Relaxed structures: LiCuIn4As2S4

In LiCuIn4As2S4, a fraction x of the As atoms was replaced by P. Every composition used one cell of 24 atoms with 4 of these sites, and the atoms and the lattice relaxed.

LiCuIn4As2S4 (Pmn21), relaxed in r2SCAN (VASP):
{"group": "Pmn2_1", "cell": {"a": 4.125, "b": 8.267, "c": 16.893}, "sites": [["As", "2a", 0, 0.3772, 0.7516], ["As", "2a", 0, 0.8732, 0.7484], ["Cu", "2a", 0, 0.6276, 0], ["In", "2a", 0, 0.1272, 0.3425], ["In", "2a", 0, 0.1283, 0.6578], ["In", "2a", 0, 0.6219, 0.6555], ["In", "2a", 0, 0.6224, 0.3448], ["Li", "2a", 0, 0.1242, 0.9995], ["S", "2a", 0, 0.3733, 0.4318], ["S", "2a", 0, 0.3847, 0.0699], ["S", "2a", 0, 0.8665, 0.0721], ["S", "2a", 0, 0.8761, 0.4262]]}

LiCuIn4As2S4 (Pmn21), relaxed in PBEsol (VASP):
{"group": "Pmn2_1", "cell": {"a": 4.108, "b": 8.256, "c": 16.72}, "sites": [["As", "2a", 0, 0.3771, 0.7517], ["As", "2a", 0, 0.8734, 0.7479], ["Cu", "2a", 0, 0.6263, 0.9992], ["In", "2a", 0, 0.1267, 0.3432], ["In", "2a", 0, 0.1289, 0.6568], ["In", "2a", 0, 0.6215, 0.6547], ["In", "2a", 0, 0.6236, 0.346], ["Li", "2a", 0, 0.1234, 0.001], ["S", "2a", 0, 0.3734, 0.4331], ["S", "2a", 0, 0.3856, 0.0681], ["S", "2a", 0, 0.864, 0.0701], ["S", "2a", 0, 0.8767, 0.4281]]}

Li2Cu2In8As3PS8 (Pm), relaxed in PBEsol (VASP):
{"group": "Pm", "cell": {"a": 8.214, "b": 4.087, "c": 16.734, "beta": 90.01}, "sites": [["As", "1a", 0.2497, 0, 0.2521], ["As", "1a", 0.7511, 0, 0.2484], ["As", "1b", 0.5015, 0.5, 0.752], ["Cu", "1a", 0.0016, 0, 0.0003], ["Cu", "1b", 0.7503, 0.5, 0.5027], ["In", "1a", 0.5015, 0, 0.6569], ["In", "1a", 0.5041, 0, 0.3444], ["In", "1a", 0.9968, 0, 0.3449], ["In", "1a", 0.9979, 0, 0.6596], ["In", "1b", 0.241, 0.5, 0.8401], ["In", "1b", 0.2492, 0.5, 0.1565], ["In", "1b", 0.7509, 0.5, 0.1538], ["In", "1b", 0.7585, 0.5, 0.8424], ["Li", "1a", 0.4985, 0, 0.9961], ["Li", "1b", 0.2497, 0.5, 0.5005], ["P", "1b", 0.9977, 0.5, 0.7483], ["S", "1a", 0.2373, 0, 0.9271], ["S", "1a", 0.2478, 0, 0.5745], ["S", "1a", 0.7516, 0, 0.5694], ["S", "1a", 0.7626, 0, 0.9293], ["S", "1b", 0.0017, 0.5, 0.0668], ["S", "1b", 0.4984, 0.5, 0.0705], ["S", "1b", 0.5111, 0.5, 0.4318], ["S", "1b", 0.9895, 0.5, 0.4317]]}

LiCuIn4AsPS4 (Pmn21), relaxed in PBEsol (VASP):
{"group": "Pmn2_1", "cell": {"a": 4.073, "b": 8.165, "c": 16.713}, "sites": [["As", "2a", 0, 0.3782, 0.7516], ["Cu", "2a", 0, 0.6282, 0.0002], ["In", "2a", 0, 0.1232, 0.66], ["In", "2a", 0, 0.1287, 0.3383], ["In", "2a", 0, 0.6222, 0.3462], ["In", "2a", 0, 0.6269, 0.6561], ["Li", "2a", 0, 0.1216, 0.9996], ["P", "2a", 0, 0.872, 0.7483], ["S", "2a", 0, 0.3703, 0.4327], ["S", "2a", 0, 0.3834, 0.0685], ["S", "2a", 0, 0.867, 0.0727], ["S", "2a", 0, 0.8803, 0.4257]]}

Li2Cu2In8AsP3S8 (Pm), relaxed in r2SCAN (VASP):
{"group": "Pm", "cell": {"a": 8.166, "b": 4.076, "c": 16.842, "beta": 90.01}, "sites": [["As", "1a", 0.7523, 0, 0.2485], ["Cu", "1a", 0.0028, 0, 0.999], ["Cu", "1b", 0.7494, 0.5, 0.5007], ["In", "1a", 0.0022, 0, 0.343], ["In", "1a", 0.4985, 0, 0.3407], ["In", "1a", 0.5034, 0, 0.662], ["In", "1a", 0.9968, 0, 0.6597], ["In", "1b", 0.2468, 0.5, 0.8368], ["In", "1b", 0.2473, 0.5, 0.1618], ["In", "1b", 0.7521, 0.5, 0.1542], ["In", "1b", 0.7528, 0.5, 0.8407], ["Li", "1a", 0.4953, 0, 0.9989], ["Li", "1b", 0.2526, 0.5, 0.5025], ["P", "1a", 0.2483, 0, 0.2516], ["P", "1b", 0.5027, 0.5, 0.7514], ["P", "1b", 0.9967, 0.5, 0.7485], ["S", "1a", 0.2409, 0, 0.9235], ["S", "1a", 0.2515, 0, 0.5777], ["S", "1a", 0.7486, 0, 0.5709], ["S", "1a", 0.7581, 0, 0.9276], ["S", "1b", 0.0046, 0.5, 0.0686], ["S", "1b", 0.4949, 0.5, 0.0742], ["S", "1b", 0.5074, 0.5, 0.4277], ["S", "1b", 0.994, 0.5, 0.4298]]}

Li2Cu2In8AsP3S8 (Pm), relaxed in PBEsol (VASP):
{"group": "Pm", "cell": {"a": 8.134, "b": 4.056, "c": 16.707, "beta": 90.01}, "sites": [["As", "1a", 0.7524, 0, 0.2484], ["Cu", "1a", 0.0031, 0, 0.9991], ["Cu", "1b", 0.7485, 0.5, 0.5017], ["In", "1a", 0.0022, 0, 0.3437], ["In", "1a", 0.4985, 0, 0.3413], ["In", "1a", 0.5033, 0, 0.6617], ["In", "1a", 0.9969, 0, 0.6592], ["In", "1b", 0.2466, 0.5, 0.8373], ["In", "1b", 0.2473, 0.5, 0.1613], ["In", "1b", 0.752, 0.5, 0.1533], ["In", "1b", 0.7532, 0.5, 0.8411], ["Li", "1a", 0.4966, 0, 0.9978], ["Li", "1b", 0.2517, 0.5, 0.502], ["P", "1a", 0.2482, 0, 0.2518], ["P", "1b", 0.5028, 0.5, 0.7516], ["P", "1b", 0.9968, 0.5, 0.7484], ["S", "1a", 0.2402, 0, 0.9249], ["S", "1a", 0.2516, 0, 0.5766], ["S", "1a", 0.7484, 0, 0.5696], ["S", "1a", 0.76, 0, 0.929], ["S", "1b", 0.0049, 0.5, 0.067], ["S", "1b", 0.4947, 0.5, 0.0727], ["S", "1b", 0.5083, 0.5, 0.4293], ["S", "1b", 0.9919, 0.5, 0.4315]]}

LiCuIn4P2S4 (Pmn21), relaxed in PBEsol (VASP):
{"group": "Pmn2_1", "cell": {"a": 4.038, "b": 8.1, "c": 16.691}, "sites": [["Cu", "2a", 0, 0.6264, 0.999], ["In", "2a", 0, 0.1272, 0.3388], ["In", "2a", 0, 0.1287, 0.6615], ["In", "2a", 0, 0.6222, 0.6591], ["In", "2a", 0, 0.6226, 0.3413], ["Li", "2a", 0, 0.1232, 0.0007], ["P", "2a", 0, 0.3775, 0.7516], ["P", "2a", 0, 0.8734, 0.7483], ["S", "2a", 0, 0.3733, 0.4307], ["S", "2a", 0, 0.3847, 0.0709], ["S", "2a", 0, 0.8648, 0.0731], ["S", "2a", 0, 0.8765, 0.4251]]}
